Relaxed structures from a DFT study of these cases:
- (cyclopentadienyl)trimethoxohafnium adsorbed on a full inhibitor layer of butanethiol (bound by BuSH → C4H9S* + ½ H2; 5.7 per nm²) on bare Ru(0001)
- the reaction HfCp(OMe)3 → C8H13HfO3* + H* (by C-H scission; HfCp(OMe)3 = (cyclopentadienyl)trimethoxohafnium) at a full inhibitor layer of butanethiol (bound by BuSH → C4H9S* + ½ H2; 5.7 per nm²) on bare Ru(0001)
- the reaction [C4H9S]* + HfCp(OMe)3 → OMe* + [C4H9S]Hf(C5H5)(OMe)2 (HfCp(OMe)3 = (cyclopentadienyl)trimethoxohafnium) at a full inhibitor layer of butanethiol (bound by BuSH → C4H9S* + ½ H2; 5.7 per nm²) on bare Ru(0001)
- the reaction HfCp(OMe)3 → Hf(C5H5)(OMe)2* + OMe* (HfCp(OMe)3 = (cyclopentadienyl)trimethoxohafnium) at a full inhibitor layer of butanethiol (bound by BuSH → C4H9S* + ½ H2; 5.7 per nm²) on bare Ru(0001)
- (cyclopentadienyl)trimethoxohafnium adsorbed on a full inhibitor layer of butanethiol (bound by BuSH → C4H9S* + ½ H2; 5.7 per nm²), less one molecule per cell, on bare Ru(0001)
- the reaction HfCp(OMe)3 → C8H13HfO3* + H* (by C-H scission; HfCp(OMe)3 = (cyclopentadienyl)trimethoxohafnium) at a full inhibitor layer of butanethiol (bound by BuSH → C4H9S* + ½ H2; 5.7 per nm²), less one molecule per cell, on bare Ru(0001)
- the reaction [C4H9S]* + HfCp(OMe)3 → OMe* + [C4H9S]Hf(C5H5)(OMe)2 (HfCp(OMe)3 = (cyclopentadienyl)trimethoxohafnium) at a full inhibitor layer of butanethiol (bound by BuSH → C4H9S* + ½ H2; 5.7 per nm²), less one molecule per cell, on bare Ru(0001)
- the reaction HfCp(OMe)3 → Hf(C5H5)(OMe)2* + OMe* (HfCp(OMe)3 = (cyclopentadienyl)trimethoxohafnium) at a full inhibitor layer of butanethiol (bound by BuSH → C4H9S* + ½ H2; 5.7 per nm²), less one molecule per cell, on bare Ru(0001)

They can include metastable forms and reference structures, such as a clean host or a free molecule. Learned potentials proposed many of the starting structures, and made any amorphous part.

A slab (C40H86HfO3Ru100S8), relaxed in r2SCAN+rVV10 with the first 50 atoms held:
238
Lattice="13.485 0 0 -6.7425 11.6784 0 0 0 32.5" pbc="T T F"
Ru 0 1.557 6
Ru 2.697 1.557 6
Ru 5.394 1.557 6
Ru 8.091 1.557 6
Ru 10.788 1.557 6
Ru -1.349 3.893 6
Ru 1.348 3.893 6
Ru 4.045 3.893 6
Ru 6.742 3.893 6
Ru 9.439 3.893 6
Ru -2.697 6.229 6
Ru 0 6.229 6
Ru 2.697 6.229 6
Ru 5.394 6.229 6
Ru 8.091 6.229 6
Ru -4.046 8.564 6
Ru -1.349 8.564 6
Ru 1.348 8.564 6
Ru 4.045 8.564 6
Ru 6.742 8.564 6
Ru -5.394 10.9 6
Ru -2.697 10.9 6
Ru 0 10.9 6
Ru 2.697 10.9 6
Ru 5.394 10.9 6
Ru 1.348 0.779 8.126
Ru 4.045 0.779 8.126
Ru 6.742 0.779 8.126
Ru 9.439 0.779 8.126
Ru 12.136 0.779 8.126
Ru 0 3.114 8.126
Ru 2.697 3.114 8.126
Ru 5.394 3.114 8.126
Ru 8.091 3.114 8.126
Ru 10.788 3.114 8.126
Ru -1.349 5.45 8.126
Ru 1.348 5.45 8.126
Ru 4.045 5.45 8.126
Ru 6.742 5.45 8.126
Ru 9.439 5.45 8.126
Ru -2.697 7.786 8.126
Ru 0 7.786 8.126
Ru 2.697 7.786 8.126
Ru 5.394 7.786 8.126
Ru 8.091 7.786 8.126
Ru -4.046 10.121 8.126
Ru -1.349 10.121 8.126
Ru 1.348 10.121 8.126
Ru 4.045 10.121 8.126
Ru 6.742 10.121 8.126
Ru 5.391 1.554 10.248
Ru 8.091 1.552 10.22
Ru 10.785 1.558 10.235
Ru 9.446 3.888 10.246
Ru -2.695 6.232 10.236
Ru -0.004 6.218 10.23
Ru 5.397 6.241 10.23
Ru 8.088 6.236 10.241
Ru -4.046 8.571 10.226
Ru -1.343 8.557 10.234
Ru 1.358 8.561 10.247
Ru 4.056 8.568 10.23
Ru 6.74 8.568 10.223
Ru 0.007 10.91 10.248
Ru 2.696 10.907 10.232
Ru 0.012 1.556 10.256
Ru 2.678 1.552 10.294
Ru -1.351 3.888 10.258
Ru 1.356 3.884 10.26
Ru 4.035 3.885 10.253
Ru 6.73 3.894 10.251
Ru 2.69 6.233 10.264
Ru -5.394 10.892 10.287
Ru -2.697 10.905 10.284
Ru 5.408 10.896 10.252
Ru 6.767 0.778 12.323
Ru 9.428 0.782 12.287
Ru 12.106 0.792 12.294
Ru -0.008 3.144 12.341
Ru 5.393 3.12 12.316
Ru 10.775 3.117 12.321
Ru 8.077 3.158 12.279
Ru -1.328 5.443 12.307
Ru 4.051 5.448 12.291
Ru 9.463 5.426 12.302
Ru 1.337 5.48 12.308
Ru 6.757 5.46 12.311
Ru -2.671 7.755 12.295
Ru 0.015 7.809 12.291
Ru 2.712 7.773 12.321
Ru 5.432 7.792 12.31
Ru 8.084 7.803 12.3
Ru -1.322 10.103 12.292
Ru 1.345 10.11 12.317
Ru 4.049 10.124 12.299
Ru 1.315 0.776 12.365
Ru 4.088 0.78 12.384
Ru 2.7 3.15 12.353
Ru -4.02 10.109 12.371
Ru 6.757 10.178 12.39
H 2.778 0.017 13.354
S -4.017 8.426 14.001
S 4.149 8.601 14.021
S 10.69 1.448 14.109
S 8.027 4.649 14.098
S 0.193 9.192 14.147
H 0.669 0.46 14.218
S 5.491 1.172 14.219
S 3.785 4.167 14.19
S -0.219 4.63 14.187
C 6.968 11.079 14.337
H 5.941 11.309 14.655
H 1.887 7.907 15.216
H 8.857 0.529 15.369
H 2.478 1.593 15.391
H -2.201 5.269 15.42
H 6.449 7.525 15.419
O -5.828 10.492 15.433
H 7.992 2.734 15.539
H 0.282 7.25 15.535
C 0.873 8.167 15.528
H -0.972 10.819 15.506
H 3.573 11.221 15.51
C 9.931 0.563 15.572
H -1.818 3.556 15.628
H 6.505 3.689 15.642
H 2.872 5.903 15.61
H 9.138 6.776 15.61
C 5.311 0.106 15.722
C 7.597 3.744 15.653
H 1.981 4.379 15.736
C -1.398 4.565 15.652
C 2.978 4.821 15.725
C -4.175 7.85 15.719
H -0.123 2.04 15.772
C 4.724 8.716 15.773
H 5.265 9.66 15.845
H -2.507 11.627 15.849
H 5.058 6.612 15.933
C 5.609 7.538 16.123
H -2.078 7.694 16.141
H 8.405 8.32 16.103
C 1.982 1.622 16.355
H 3.824 8.782 16.388
C 0.601 1.863 16.558
C -2.976 8.137 16.59
H 6.995 0.968 16.736
H -2.803 9.217 16.654
H 7.88 5.51 16.824
H 1.351 9.858 16.756
C 5.935 0.781 16.933
C 10.26 1.229 16.888
H 9.859 2.249 16.898
H 4.07 3.383 16.877
C 8.135 4.449 16.878
H 9.231 4.4 16.881
C 0.836 8.893 16.852
H 11.346 1.312 16.987
H 0.264 4.349 16.988
C 3.773 4.433 16.96
C -0.694 4.871 16.961
H 4.705 5.006 17.011
H -0.461 5.938 17.01
H 5.488 1.772 17.076
H -0.203 9.11 17.11
Hf -5.794 11.205 17.263
C 2.571 1.405 17.62
C 6.116 7.567 17.566
H 6.719 6.671 17.733
H 2.499 7.808 17.652
H 6.794 8.415 17.706
H 3.605 1.174 17.81
H 8.641 0.279 17.944
H -3.424 6.493 17.88
C 0.351 1.808 17.953
H 0.955 7.113 18.049
C -3.23 7.563 17.979
C 1.483 8.067 17.958
C 9.716 0.441 18.075
H -1.858 3.441 18.07
H 6.485 3.911 18.143
O 5.967 10.782 18.115
H 3.442 11.13 18.067
H 7.817 2.786 18.197
C 7.579 3.853 18.166
H 2.062 4.014 18.171
C -1.503 4.468 18.193
C 2.966 4.623 18.24
H -0.277 10.776 18.16
H -1.965 11.187 18.228
C -0.96 11.624 18.206
H -2.404 5.076 18.257
H 2.623 5.658 18.311
H -0.607 1.913 18.434
H -4.151 7.999 18.37
H 4.309 6.813 18.486
O -4.664 10.185 18.472
C 1.567 1.532 18.609
H -1.154 7.378 18.559
C 5.023 7.625 18.621
H 4.473 8.565 18.574
C -2.08 7.81 18.939
H -1.91 8.882 19.069
C 1.518 8.762 19.312
H 2.047 9.716 19.251
C 9.969 1.135 19.406
H 9.48 2.111 19.442
C 8.103 4.541 19.42
H 7.844 5.604 19.423
C 6.044 0.718 19.492
H 7.062 1.111 19.519
H 4.025 3.188 19.459
H 0.147 3.928 19.499
C 3.737 4.241 19.494
H 9.192 4.472 19.483
C -0.716 4.595 19.493
C 5.805 10.661 19.506
H 11.036 1.3 19.568
H 5.366 1.569 19.594
H 4.652 4.829 19.599
H -0.342 5.612 19.632
H 5.439 7.535 19.627
H 1.705 1.413 19.674
H 0.51 8.966 19.679
C -4.21 10.274 19.796
H 4.75 10.509 19.758
H -2.269 7.376 19.925
H 6.372 9.807 19.896
H -3.298 10.879 19.86
H 6.146 11.563 20.037
H 2.027 8.145 20.057
H 9.596 0.545 20.247
H -3.984 9.277 20.183
H 7.686 4.092 20.324
H 5.915 0.079 20.369
H -1.339 4.352 20.358
H 3.136 4.392 20.394
H -4.963 10.725 20.452

A slab (C32H72Ru100S8), relaxed in r2SCAN+rVV10 with the first 50 atoms held:
212
Lattice="13.485 0 0 -6.7425 11.6784 0 0 0 27.5" pbc="T T F"
Ru 0 1.557 6
Ru 2.697 1.557 6
Ru 5.394 1.557 6
Ru 8.091 1.557 6
Ru 10.788 1.557 6
Ru -1.349 3.893 6
Ru 1.348 3.893 6
Ru 4.045 3.893 6
Ru 6.742 3.893 6
Ru 9.439 3.893 6
Ru -2.697 6.229 6
Ru 0 6.229 6
Ru 2.697 6.229 6
Ru 5.394 6.229 6
Ru 8.091 6.229 6
Ru -4.046 8.564 6
Ru -1.349 8.564 6
Ru 1.348 8.564 6
Ru 4.045 8.564 6
Ru 6.742 8.564 6
Ru -5.394 10.9 6
Ru -2.697 10.9 6
Ru 0 10.9 6
Ru 2.697 10.9 6
Ru 5.394 10.9 6
Ru 1.348 0.779 8.126
Ru 4.045 0.779 8.126
Ru 6.742 0.779 8.126
Ru 9.439 0.779 8.126
Ru 12.136 0.779 8.126
Ru 0 3.114 8.126
Ru 2.697 3.114 8.126
Ru 5.394 3.114 8.126
Ru 8.091 3.114 8.126
Ru 10.788 3.114 8.126
Ru -1.349 5.45 8.126
Ru 1.348 5.45 8.126
Ru 4.045 5.45 8.126
Ru 6.742 5.45 8.126
Ru 9.439 5.45 8.126
Ru -2.697 7.786 8.126
Ru 0 7.786 8.126
Ru 2.697 7.786 8.126
Ru 5.394 7.786 8.126
Ru 8.091 7.786 8.126
Ru -4.046 10.121 8.126
Ru -1.349 10.121 8.126
Ru 1.348 10.121 8.126
Ru 4.045 10.121 8.126
Ru 6.742 10.121 8.126
Ru 2.681 1.548 10.242
Ru 8.091 1.549 10.232
Ru 10.791 1.552 10.235
Ru 1.356 3.886 10.247
Ru 4.043 3.887 10.236
Ru -2.692 6.235 10.239
Ru -0.006 6.221 10.234
Ru 5.401 6.238 10.233
Ru 8.093 6.239 10.246
Ru -4.044 8.568 10.237
Ru 4.055 8.567 10.231
Ru 6.747 8.561 10.238
Ru 2.696 10.91 10.246
Ru 0.012 1.543 10.252
Ru 5.394 1.557 10.264
Ru -1.355 3.883 10.259
Ru 6.739 3.888 10.252
Ru 9.449 3.884 10.256
Ru 2.69 6.236 10.259
Ru -1.345 8.556 10.251
Ru 1.355 8.56 10.257
Ru -5.384 10.909 10.264
Ru -2.697 10.901 10.27
Ru 0.012 10.912 10.259
Ru 5.398 10.906 10.26
Ru 1.345 0.775 12.31
Ru 4.043 0.759 12.336
Ru 6.758 0.773 12.347
Ru 9.431 0.769 12.313
Ru 0.016 3.116 12.322
Ru 2.697 3.102 12.314
Ru 5.396 3.127 12.324
Ru 10.784 3.107 12.329
Ru 8.078 3.158 12.288
Ru -1.325 5.435 12.317
Ru 9.469 5.406 12.31
Ru 1.334 5.48 12.313
Ru 4.044 5.46 12.284
Ru 6.757 5.456 12.31
Ru -2.677 7.76 12.318
Ru 0.006 7.813 12.31
Ru 2.713 7.771 12.322
Ru 5.435 7.777 12.311
Ru 8.087 7.806 12.315
Ru -1.337 10.117 12.29
Ru 1.342 10.101 12.338
Ru 4.057 10.122 12.313
Ru 6.76 10.155 12.286
Ru 12.18 0.744 12.358
Ru -4.056 10.155 12.351
S 3.911 4.013 14.048
S -4.037 8.521 14.025
S 4.16 8.581 14.033
S 10.766 1.408 14.075
S -0.08 4.612 14.114
S 8.092 4.731 14.114
S 5.375 0.984 14.236
S 0.215 9.171 14.204
H 1.792 7.622 15.16
H 8.624 2.729 15.328
H 3.517 11.174 15.383
H -1.894 3.912 15.492
H 6.205 7.171 15.505
C 0.855 8.043 15.533
H -1.575 10.549 15.452
H 6.957 3.26 15.599
C 7.999 3.589 15.569
H 0.123 7.233 15.586
C 10.402 0.539 15.674
C -1.074 4.612 15.681
H 8.809 7.031 15.735
C -1.619 11.603 15.725
H 2.376 3.459 15.774
C 3.217 4.155 15.757
H 2.825 5.173 15.834
H -1.496 5.618 15.769
C -4.377 8.083 15.781
C 4.745 8.699 15.788
H 5.427 9.555 15.792
H 4.104 0.169 16.044
H 9.441 0.93 16.021
H 8.241 8.684 16.063
H 4.72 6.604 16.241
C 5.438 7.431 16.244
H 12.434 0.304 16.311
H -2.295 7.876 16.266
H 3.864 8.94 16.387
H 0.37 11.524 16.521
C 11.497 0.718 16.702
H 4.618 2.825 16.684
H 9.482 4.606 16.737
C -3.203 8.295 16.718
C 6.145 0.285 16.791
H 6.301 1.37 16.802
H 0.15 3.218 16.763
C 4.23 3.838 16.838
C 8.437 4.288 16.837
H 5.09 4.515 16.758
H -3.02 9.366 16.847
H 1.731 9.552 16.793
H 11.678 1.786 16.865
C -0.242 4.234 16.889
C 1.013 8.726 16.873
H 0.629 4.895 16.952
H 7.847 5.202 16.968
H 0.06 9.173 17.173
H 2.426 7.295 17.635
C 6.067 7.579 17.632
H 6.713 8.465 17.637
H 6.73 6.726 17.81
H 8.879 2.495 17.948
H -3.596 6.558 17.914
C 1.471 7.737 17.941
H 4.161 10.68 17.851
C 11.138 0.056 18.03
H 0.756 6.906 17.983
H 7.233 3.066 18.116
C 8.273 3.402 18.066
C -3.46 7.633 18.072
H -1.858 3.597 18.165
C 3.605 3.95 18.226
C -1.041 4.329 18.185
H -1.519 5.313 18.24
H -1.246 10.437 18.162
C -1.019 11.507 18.184
H 2.782 3.231 18.306
H 3.148 4.941 18.337
H 10.218 0.508 18.421
H 4.784 0.328 18.452
H -4.408 7.998 18.483
H -1.371 7.592 18.657
H 4.422 8.553 18.673
H 6.432 11.402 18.688
H 4.429 6.798 18.822
C 5.07 7.682 18.778
H 0.988 11.309 18.971
C 12.249 0.169 19.062
C -2.342 7.868 19.078
C 6.783 0.104 19.242
H 6.97 1.175 19.344
H 12.457 1.215 19.295
H 5.052 2.718 19.269
C 4.611 3.715 19.344
H 5.427 4.441 19.295
C 1.601 8.365 19.321
H 2.297 9.207 19.306
H 0.334 3.147 19.378
C -0.176 4.113 19.42
C 8.641 4.112 19.362
H 9.689 4.423 19.36
H -2.286 8.919 19.37
H 0.594 4.885 19.494
H 8.034 5.012 19.498
H 5.582 7.769 19.739
H 0.637 8.744 19.668
H -2.49 7.279 19.986
H 5.245 11.345 19.995
H 1.966 7.646 20.058
H 8.484 3.469 20.23
H -0.256 11.401 20.221
H 4.147 3.8 20.329
H -0.768 4.14 20.337

A slab (C32H72Ru100S8), relaxed in r2SCAN+rVV10 with the first 50 atoms held:
212
Lattice="13.485 0 0 -6.7425 11.6784 0 0 0 27.5" pbc="T T F"
Ru 0 1.557 6
Ru 2.697 1.557 6
Ru 5.394 1.557 6
Ru 8.091 1.557 6
Ru 10.788 1.557 6
Ru -1.349 3.893 6
Ru 1.348 3.893 6
Ru 4.045 3.893 6
Ru 6.742 3.893 6
Ru 9.439 3.893 6
Ru -2.697 6.229 6
Ru 0 6.229 6
Ru 2.697 6.229 6
Ru 5.394 6.229 6
Ru 8.091 6.229 6
Ru -4.046 8.564 6
Ru -1.349 8.564 6
Ru 1.348 8.564 6
Ru 4.045 8.564 6
Ru 6.742 8.564 6
Ru -5.394 10.9 6
Ru -2.697 10.9 6
Ru 0 10.9 6
Ru 2.697 10.9 6
Ru 5.394 10.9 6
Ru 1.348 0.779 8.126
Ru 4.045 0.779 8.126
Ru 6.742 0.779 8.126
Ru 9.439 0.779 8.126
Ru 12.136 0.779 8.126
Ru 0 3.114 8.126
Ru 2.697 3.114 8.126
Ru 5.394 3.114 8.126
Ru 8.091 3.114 8.126
Ru 10.788 3.114 8.126
Ru -1.349 5.45 8.126
Ru 1.348 5.45 8.126
Ru 4.045 5.45 8.126
Ru 6.742 5.45 8.126
Ru 9.439 5.45 8.126
Ru -2.697 7.786 8.126
Ru 0 7.786 8.126
Ru 2.697 7.786 8.126
Ru 5.394 7.786 8.126
Ru 8.091 7.786 8.126
Ru -4.046 10.121 8.126
Ru -1.349 10.121 8.126
Ru 1.348 10.121 8.126
Ru 4.045 10.121 8.126
Ru 6.742 10.121 8.126
Ru 8.087 1.563 10.229
Ru 10.794 1.565 10.245
Ru 4.054 3.893 10.225
Ru 0 6.212 10.242
Ru 2.695 6.229 10.223
Ru 5.405 6.226 10.249
Ru 8.089 6.219 10.24
Ru -4.045 8.561 10.225
Ru -1.359 8.556 10.249
Ru 1.359 8.56 10.24
Ru 4.054 8.57 10.217
Ru 6.739 8.572 10.244
Ru -2.694 10.912 10.232
Ru 0.005 10.902 10.227
Ru 0.005 1.55 10.264
Ru 2.705 1.567 10.262
Ru 5.397 1.573 10.253
Ru -1.355 3.892 10.254
Ru 1.362 3.889 10.261
Ru 6.722 3.889 10.271
Ru 9.452 3.891 10.25
Ru -2.684 6.229 10.252
Ru -5.389 10.909 10.25
Ru 2.721 10.895 10.277
Ru 5.374 10.899 10.285
Ru 4.015 0.749 12.282
Ru 1.358 0.765 12.295
Ru 6.731 0.781 12.292
Ru 9.452 0.813 12.312
Ru 12.181 0.794 12.347
Ru 0.009 3.094 12.29
Ru 2.671 3.075 12.346
Ru 8.13 3.101 12.271
Ru 10.783 3.139 12.292
Ru 4.048 5.448 12.284
Ru 9.451 5.418 12.314
Ru 1.316 5.467 12.327
Ru -2.697 7.778 12.32
Ru 0.002 7.818 12.305
Ru 2.704 7.758 12.281
Ru 5.44 7.763 12.323
Ru 8.073 7.805 12.298
Ru -1.311 10.115 12.3
Ru 1.336 10.135 12.298
Ru -4.036 10.179 12.327
Ru 6.777 10.152 12.288
Ru -1.321 5.429 12.361
Ru 6.792 5.451 12.35
Ru 5.43 3.055 12.577
Ru 4.051 10.148 12.577
S 4.024 8.311 14.024
S -4.124 8.647 14.009
S 10.659 0.198 14.134
S 3.959 4.071 14.059
S -0.113 9.266 14.134
S 6.27 1.715 14.337
S 0.029 5.383 14.309
S 8.177 5.486 14.28
H -0.231 2.897 14.358
H 4.594 0.008 14.82
H 9.269 3.459 15.017
C 0.075 3.696 15.073
H 7.123 10.117 15.246
C 4.911 0.928 15.328
H 4.061 1.616 15.338
H 1.116 3.492 15.336
H -1.644 7.901 15.347
C 8.521 4.112 15.474
H 2.284 10.784 15.474
H -4.88 10.999 15.53
H 7.612 3.528 15.63
H 5.064 5.342 15.737
H 3.037 6.954 15.67
C 3.416 7.978 15.727
C -1.042 8.759 15.656
C 3.158 11.38 15.749
C 4.608 4.35 15.779
H 2.557 8.643 15.843
C -4.693 8.873 15.756
H 5.404 3.614 15.917
H -1.705 9.596 15.886
C -5.48 10.158 15.901
H -1.823 4.048 16.011
H 8.196 7.983 15.976
H 8.716 1.445 16.105
H 3.893 10.745 16.249
C -0.851 3.615 16.275
H -3.796 8.864 16.382
H -1.031 2.558 16.504
H 9.806 5.468 16.534
H 0.531 7.606 16.537
C 9.516 0.89 16.605
C 5.432 0.657 16.728
H 10.367 1.574 16.708
H 2.761 4.98 16.701
H 4.963 9.111 16.708
H -0.491 11.607 16.673
H 12.671 0.043 16.778
H 3.052 3.252 16.771
C 9.022 4.734 16.767
H 5.199 7.379 16.775
C 4.432 8.161 16.834
C -0.139 8.425 16.822
C 3.546 4.229 16.852
H 7.373 6.099 16.943
H 5.873 1.577 17.132
H 0.495 9.288 17.066
H 0.673 0.896 17.161
H -0.04 5.345 17.263
C -5.915 10.421 17.339
H -2.801 10.894 17.308
H 9.497 3.952 17.371
C 0.048 0.046 17.452
C -0.266 4.3 17.504
C 7.921 5.398 17.583
C 4.359 0.155 17.686
H 3.524 0.867 17.704
H 0.694 3.825 17.736
H 6.964 9.581 17.696
H -1.535 7.13 17.822
H 7.195 4.634 17.887
H 1.479 11.408 17.875
C 9.05 0.44 17.989
H -5.034 10.457 17.991
C -0.949 8.027 18.053
C 4.151 4.376 18.247
C 3.741 8.129 18.195
H 2.978 8.917 18.221
H 4.691 5.328 18.308
H 3.196 7.183 18.295
H -1.675 8.816 18.28
H 7.819 2.181 18.378
H 4.905 3.593 18.391
H 13.174 0.224 18.468
H -2.112 4.759 18.549
H 9.165 6.907 18.514
H 3.117 11.567 18.483
C -1.176 4.223 18.721
C 8.462 6.121 18.808
C 8.607 1.602 18.868
H -1.428 3.183 18.95
H 9.438 2.283 19.067
H 0.649 6.972 19.067
H -0.992 10.945 19.092
C -1.839 11.637 19.095
H 2.355 5.078 19.242
H 2.589 3.335 19.333
C -0.067 7.775 19.268
H 5.202 9.274 19.314
C 3.11 4.295 19.355
H 7.667 6.588 19.392
H 5.477 7.533 19.351
C 4.701 8.304 19.361
H 5.258 0.906 19.51
H 8.997 5.43 19.466
H 0.508 8.67 19.524
H -0.702 4.654 19.606
H 8.219 1.255 19.828
H -2.596 11.237 19.773
H -0.653 7.491 20.144
H 3.566 4.407 20.34
H 4.181 8.242 20.319

A slab (C29H66ORu100S7), relaxed in r2SCAN+rVV10 with the first 50 atoms held:
203
Lattice="13.485 0 0 -6.7425 11.6784 0 0 0 32.5" pbc="T T F"
Ru 0 1.557 6
Ru 2.697 1.557 6
Ru 5.394 1.557 6
Ru 8.091 1.557 6
Ru 10.788 1.557 6
Ru -1.349 3.893 6
Ru 1.348 3.893 6
Ru 4.045 3.893 6
Ru 6.742 3.893 6
Ru 9.439 3.893 6
Ru -2.697 6.229 6
Ru 0 6.229 6
Ru 2.697 6.229 6
Ru 5.394 6.229 6
Ru 8.091 6.229 6
Ru -4.046 8.564 6
Ru -1.349 8.564 6
Ru 1.348 8.564 6
Ru 4.045 8.564 6
Ru 6.742 8.564 6
Ru -5.394 10.9 6
Ru -2.697 10.9 6
Ru 0 10.9 6
Ru 2.697 10.9 6
Ru 5.394 10.9 6
Ru 1.348 0.779 8.126
Ru 4.045 0.779 8.126
Ru 6.742 0.779 8.126
Ru 9.439 0.779 8.126
Ru 12.136 0.779 8.126
Ru 0 3.114 8.126
Ru 2.697 3.114 8.126
Ru 5.394 3.114 8.126
Ru 8.091 3.114 8.126
Ru 10.788 3.114 8.126
Ru -1.349 5.45 8.126
Ru 1.348 5.45 8.126
Ru 4.045 5.45 8.126
Ru 6.742 5.45 8.126
Ru 9.439 5.45 8.126
Ru -2.697 7.786 8.126
Ru 0 7.786 8.126
Ru 2.697 7.786 8.126
Ru 5.394 7.786 8.126
Ru 8.091 7.786 8.126
Ru -4.046 10.121 8.126
Ru -1.349 10.121 8.126
Ru 1.348 10.121 8.126
Ru 4.045 10.121 8.126
Ru 6.742 10.121 8.126
Ru -0.007 1.551 10.242
Ru 2.708 1.563 10.238
Ru 5.396 1.568 10.226
Ru 8.093 1.558 10.234
Ru 1.356 3.894 10.215
Ru 9.439 3.893 10.244
Ru 0 6.225 10.22
Ru 2.691 6.238 10.231
Ru 8.091 6.224 10.236
Ru -4.046 8.565 10.239
Ru 4.045 8.574 10.224
Ru -2.708 10.909 10.226
Ru 0.005 10.911 10.243
Ru 2.708 10.912 10.246
Ru 5.402 10.909 10.241
Ru 10.789 1.562 10.254
Ru -1.353 3.899 10.27
Ru 4.072 3.889 10.284
Ru 6.725 3.877 10.271
Ru -2.683 6.243 10.274
Ru 5.395 6.235 10.255
Ru -1.343 8.554 10.271
Ru 1.339 8.555 10.279
Ru 6.743 8.567 10.256
Ru -5.387 10.901 10.26
Ru 4.02 0.745 12.313
Ru 1.329 0.798 12.314
Ru 6.794 0.8 12.311
Ru 9.472 0.779 12.291
Ru 12.103 0.767 12.299
Ru 0.02 3.063 12.29
Ru 2.631 3.11 12.284
Ru 8.16 3.117 12.338
Ru 10.807 3.089 12.295
Ru -1.37 5.422 12.333
Ru 1.363 5.449 12.273
Ru 4.03 5.45 12.306
Ru 9.442 5.403 12.327
Ru 6.744 5.493 12.278
Ru -2.723 7.771 12.335
Ru 2.736 7.794 12.32
Ru 5.426 7.791 12.32
Ru 8.078 7.785 12.318
Ru -4.05 10.148 12.331
Ru -1.335 10.116 12.279
Ru 1.36 10.182 12.32
Ru 4.063 10.161 12.323
Ru 6.744 10.168 12.276
Ru 0.003 7.799 12.549
Ru 5.378 3.2 12.601
O 1.332 2.343 13.862
S 5.383 1.37 14
S 0.16 6.063 14.081
S -4.225 8.664 14.097
S 4.005 8.656 14.068
S -0.087 9.497 14.09
S 8.616 4.343 14.256
S 4.514 4.547 14.373
H 10.677 3.165 14.837
H 5.972 6.456 14.788
H 7.367 9.522 15.242
H 4.761 11.137 15.198
C 1.301 2.356 15.269
C 9.901 3.688 15.412
C 5.626 5.616 15.401
H 2.487 9.868 15.367
H 2.044 5.797 15.489
H 0.286 2.139 15.622
H 1.618 3.339 15.639
H -2.481 5.509 15.557
C -5.154 9.171 15.624
C 3.472 9.484 15.641
H 1.982 1.592 15.657
H 6.502 5.026 15.674
C 1.105 6.324 15.669
H 1.315 7.395 15.72
H -4.053 11.002 15.712
C 5.065 1.502 15.806
C -0.755 9.334 15.818
H -1.758 9.757 15.752
H 4.145 2.089 15.867
H 9.383 2.949 16.033
H -0.841 8.266 16.022
H 4.858 0.481 16.137
H 6.472 3.085 16.087
C 4.385 10.61 16.085
C 10.486 4.819 16.235
H 8.173 8.262 16.209
H 3.935 6.574 16.315
H 0.402 11.045 16.349
H 9.556 0.351 16.378
H 8.671 5.949 16.38
H 3.363 8.707 16.402
C -4.438 10.248 16.412
H 7.067 1.526 16.61
H 11.72 1.59 16.614
C 6.176 2.163 16.593
C 4.874 6.102 16.625
H 5.257 10.208 16.614
H 0.064 4.77 16.715
H 5.898 7.973 16.815
C 0.124 10.089 16.803
H -2.237 4.401 16.905
C 0.388 5.801 16.893
H -3.575 9.814 16.93
H -6.148 11.448 16.886
H 1.059 9.541 16.956
C 3.638 11.609 16.969
C 9.453 5.584 17.053
H -0.525 6.377 17.079
H -2.947 7.447 17.099
H 4.595 5.246 17.252
C 5.691 7.099 17.441
C -5.36 10.916 17.428
C 11.284 1.053 17.461
H 6.667 6.66 17.683
H 2.652 0.966 17.77
H 8.966 4.899 17.756
C -3.419 6.755 17.804
H 3.182 11.091 17.822
H 2.167 5.216 17.95
C 5.715 2.471 18.017
H 4.764 3.014 17.97
H 7.622 10.148 18.028
H -1.509 10.818 18.008
H 12.105 0.662 18.068
H 10.734 1.777 18.067
C 1.285 5.843 18.127
C -0.535 10.337 18.159
C 2.127 0.199 18.346
H 6.873 4.269 18.325
H 1.665 6.863 18.266
H -4.166 7.316 18.372
H 5.502 1.534 18.543
H -2.652 6.416 18.506
H 4.026 8.002 18.502
H -1.33 8.341 18.481
C 4.988 7.529 18.721
H 0.079 11.057 18.711
H 7.704 2.796 18.824
C 6.73 3.294 18.796
H -3.868 11.348 18.943
H 1.448 0.706 19.035
C -0.704 9.074 18.991
H 0.265 8.607 19.184
H 0.195 4.358 19.267
H 5.586 8.244 19.29
C 0.56 5.382 19.384
H 4.79 6.669 19.367
H -0.303 6.019 19.592
H 6.409 3.462 19.826
H -1.168 9.288 19.956
H 1.213 5.408 20.258

A molecule (C11H20HfO2S), relaxed in r2SCAN+rVV10:
35
C11H20HfO2S
C -0.43 3.12 2.235
C -0.958 2.757 0.854
C -1.882 1.549 0.896
C -2.453 1.139 -0.454
S -1.229 0.675 -1.751
H -1.246 3.378 2.915
H 0.111 2.279 2.674
H 0.251 3.972 2.196
H -0.125 2.542 0.179
H -1.495 3.607 0.42
H -1.352 0.703 1.35
H -2.729 1.765 1.56
H -3.021 1.966 -0.886
H -3.134 0.296 -0.335
Hf 0.3 -0.871 -0.611
C 0.592 -1.954 -2.862
C 1.403 -0.79 -2.882
C 2.433 -0.958 -1.932
C 2.252 -2.216 -1.308
C 1.119 -2.837 -1.896
H -0.29 -2.115 -3.462
H 1.243 0.078 -3.502
H 3.2 -0.237 -1.693
H 2.867 -2.631 -0.523
H 0.717 -3.803 -1.629
C -1.541 -3.134 0.864
O -0.84 -2.02 0.407
H -2.602 -3.046 0.611
H -1.156 -4.054 0.411
H -1.45 -3.221 1.951
C 2.325 0.835 1.258
O 1.24 0.148 0.718
H 2.245 1.907 1.047
H 3.272 0.473 0.839
H 2.359 0.701 2.344
